Relaxed structures: TiN(001) on ZrO2(101) (tetragonal zirconia structure)

The metal film is strained to fit the substrate, and the learned potential PET-MAD placed it. DFT then relaxed the substrate's upper half and the film's two nearest planes, with the rest of the film rigid.

The substrate's slab alone (48 O and 24 Zr atoms), relaxed in r2SCAN+rVV10:
72
Lattice="-6.3211 0 0 0 -14.374 0 0 0 27.0143" pbc="T T F"
O -1.021 -12.389 5.5
O -1.021 -8.796 5.5
O -1.021 -5.202 5.5
O -1.021 -1.609 5.5
O -4.515 -14.33 5.751
O -4.515 -10.736 5.751
O -4.515 -7.143 5.751
O -4.515 -3.549 5.751
Zr -5.489 -12.501 6.36
Zr -5.489 -8.908 6.36
Zr -5.489 -5.314 6.36
Zr -5.489 -1.721 6.36
Zr -2.247 -10.854 6.455
Zr -2.247 -7.261 6.455
Zr -2.247 -3.667 6.455
Zr -2.247 -0.074 6.455
O -3.082 -12.584 7.049
O -3.082 -8.99 7.049
O -3.082 -5.397 7.049
O -3.082 -1.803 7.049
O -0.366 -14.265 7.276
O -0.366 -10.671 7.276
O -0.366 -7.078 7.276
O -0.366 -3.484 7.276
O -5.256 -12.48 8.438
O -5.256 -8.886 8.438
O -5.256 -5.293 8.438
O -5.256 -1.7 8.438
O -2.499 -10.781 8.737
O -2.499 -7.187 8.737
O -2.499 -3.594 8.737
O -2.499 0 8.737
Zr -3.353 -12.577 9.327
Zr -0.193 -10.781 9.327
Zr -3.353 -8.984 9.327
Zr -0.193 -7.187 9.327
Zr -3.353 -5.39 9.327
Zr -0.193 -3.594 9.327
Zr -3.353 -1.797 9.327
Zr -0.193 0 9.327
O -1.087 -12.569 9.937
O -1.083 -8.982 9.943
O -1.081 -5.39 9.936
O -1.084 -1.792 9.931
O -4.624 -14.28 10.214
O -4.613 -10.684 10.209
O -4.616 -7.093 10.213
O -4.622 -3.499 10.214
O -3.205 -12.486 11.373
O -3.195 -8.886 11.384
O -3.192 -5.277 11.377
O -3.202 -1.694 11.38
O -0.47 -14.369 11.613
O -0.436 -10.784 11.604
O -0.452 -7.191 11.608
O -0.47 -3.591 11.605
Zr -1.336 -12.624 12.2
Zr -1.305 -9.048 12.182
Zr -1.316 -5.448 12.193
Zr -1.315 -1.852 12.198
Zr -4.405 -14.306 12.299
Zr -4.4 -10.724 12.29
Zr -4.4 -7.127 12.296
Zr -4.393 -3.526 12.298
O -5.354 -12.542 12.914
O -5.359 -8.95 12.915
O -5.361 -5.348 12.907
O -5.367 -1.759 12.914
O -2.542 -14.206 13.148
O -2.511 -10.656 13.118
O -2.534 -7.029 13.138
O -2.536 -3.431 13.152

The substrate's slab alone (48 O and 24 Zr atoms), relaxed in r2SCAN+rVV10:
72
Lattice="-6.3211 0 0 0 -14.374 0 0 0 27.0143" pbc="T T F"
O -1.021 -12.389 5.5
O -1.021 -8.796 5.5
O -1.021 -5.202 5.5
O -1.021 -1.609 5.5
O -4.515 -14.33 5.751
O -4.515 -10.736 5.751
O -4.515 -7.143 5.751
O -4.515 -3.549 5.751
Zr -5.489 -12.501 6.36
Zr -5.489 -8.908 6.36
Zr -5.489 -5.314 6.36
Zr -5.489 -1.721 6.36
Zr -2.247 -10.854 6.455
Zr -2.247 -7.261 6.455
Zr -2.247 -3.667 6.455
Zr -2.247 -0.074 6.455
O -3.082 -12.584 7.049
O -3.082 -8.99 7.049
O -3.082 -5.397 7.049
O -3.082 -1.803 7.049
O -0.366 -14.265 7.276
O -0.366 -10.671 7.276
O -0.366 -7.078 7.276
O -0.366 -3.484 7.276
O -5.256 -12.48 8.438
O -5.256 -8.886 8.438
O -5.256 -5.293 8.438
O -5.256 -1.7 8.438
O -2.499 -10.781 8.737
O -2.499 -7.187 8.737
O -2.499 -3.594 8.737
O -2.499 0 8.737
Zr -3.353 -12.577 9.327
Zr -0.193 -10.781 9.327
Zr -3.353 -8.984 9.327
Zr -0.193 -7.187 9.327
Zr -3.353 -5.39 9.327
Zr -0.193 -3.594 9.327
Zr -3.353 -1.797 9.327
Zr -0.193 0 9.327
O -1.084 -12.574 9.935
O -1.084 -8.98 9.935
O -1.084 -5.387 9.935
O -1.084 -1.793 9.935
O -4.619 -14.277 10.213
O -4.619 -10.683 10.213
O -4.619 -7.09 10.213
O -4.619 -3.496 10.213
O -3.198 -12.471 11.379
O -3.198 -8.877 11.379
O -3.198 -5.284 11.379
O -3.198 -1.69 11.379
O -0.461 -10.781 11.605
O -0.461 -7.188 11.605
O -0.461 -3.595 11.605
O -0.461 -0.001 11.605
Zr -1.315 -12.637 12.194
Zr -1.315 -9.043 12.194
Zr -1.315 -5.45 12.194
Zr -1.315 -1.856 12.194
Zr -4.395 -14.309 12.296
Zr -4.395 -10.715 12.296
Zr -4.395 -7.122 12.296
Zr -4.395 -3.528 12.296
O -5.363 -12.537 12.909
O -5.363 -8.943 12.909
O -5.363 -5.35 12.909
O -5.363 -1.756 12.909
O -2.532 -14.207 13.143
O -2.532 -10.613 13.143
O -2.532 -7.02 13.143
O -2.532 -3.426 13.143

The strained film alone (40 N and 40 Ti atoms), relaxed in r2SCAN+rVV10:
80
Lattice="-6.3211 0 0 0 -14.374 0 0 0 27.0143" pbc="T T F"
N -5.14 -13.12 15.353
N -1.98 -13.12 15.353
N -5.14 -10.245 15.353
N -1.98 -10.245 15.353
N -5.14 -7.37 15.353
N -1.98 -7.37 15.353
N -5.14 -4.495 15.353
N -1.98 -4.495 15.353
N -5.14 -1.62 15.353
N -1.98 -1.62 15.353
Ti -3.56 -11.682 15.5
Ti -0.399 -11.682 15.5
Ti -3.56 -8.808 15.5
Ti -0.399 -8.808 15.5
Ti -3.56 -5.933 15.5
Ti -0.399 -5.933 15.5
Ti -3.56 -3.058 15.5
Ti -0.399 -3.058 15.5
Ti -3.56 -0.183 15.5
Ti -0.399 -0.183 15.5
Ti -5.14 -13.12 17.503
Ti -1.979 -13.12 17.503
N -3.56 -11.682 17.473
N -0.399 -11.682 17.473
Ti -5.14 -10.245 17.503
Ti -1.979 -10.245 17.503
N -3.56 -8.808 17.473
N -0.399 -8.808 17.473
Ti -5.14 -7.37 17.503
Ti -1.979 -7.37 17.503
N -3.56 -5.933 17.473
N -0.399 -5.933 17.473
Ti -5.14 -4.495 17.503
Ti -1.979 -4.495 17.503
N -3.56 -3.058 17.473
N -0.399 -3.058 17.473
Ti -5.14 -1.62 17.503
Ti -1.979 -1.62 17.503
N -3.56 -0.183 17.473
N -0.399 -0.183 17.473
N -5.141 -13.12 19.59
N -1.98 -13.12 19.59
Ti -3.561 -11.683 19.589
Ti -0.4 -11.683 19.589
N -5.141 -10.245 19.59
N -1.98 -10.245 19.59
Ti -3.561 -8.808 19.589
Ti -0.4 -8.808 19.589
N -5.141 -7.37 19.59
N -1.98 -7.37 19.59
Ti -3.561 -5.933 19.589
Ti -0.4 -5.933 19.589
N -5.141 -4.496 19.59
N -1.98 -4.496 19.59
Ti -3.561 -3.058 19.589
Ti -0.4 -3.058 19.589
N -5.141 -1.621 19.59
N -1.98 -1.621 19.59
Ti -3.561 -0.183 19.589
Ti -0.4 -0.183 19.589
Ti -5.141 -13.12 21.702
Ti -1.98 -13.12 21.702
N -3.561 -11.683 21.702
N -0.4 -11.683 21.702
Ti -5.141 -10.245 21.702
Ti -1.98 -10.245 21.702
N -3.561 -8.808 21.702
N -0.4 -8.808 21.702
Ti -5.141 -7.37 21.702
Ti -1.98 -7.37 21.702
N -3.561 -5.933 21.702
N -0.4 -5.933 21.702
Ti -5.141 -4.496 21.702
Ti -1.98 -4.496 21.702
N -3.561 -3.058 21.702
N -0.4 -3.058 21.702
Ti -5.141 -1.621 21.702
Ti -1.98 -1.621 21.702
N -3.561 -0.183 21.702
N -0.4 -0.183 21.702
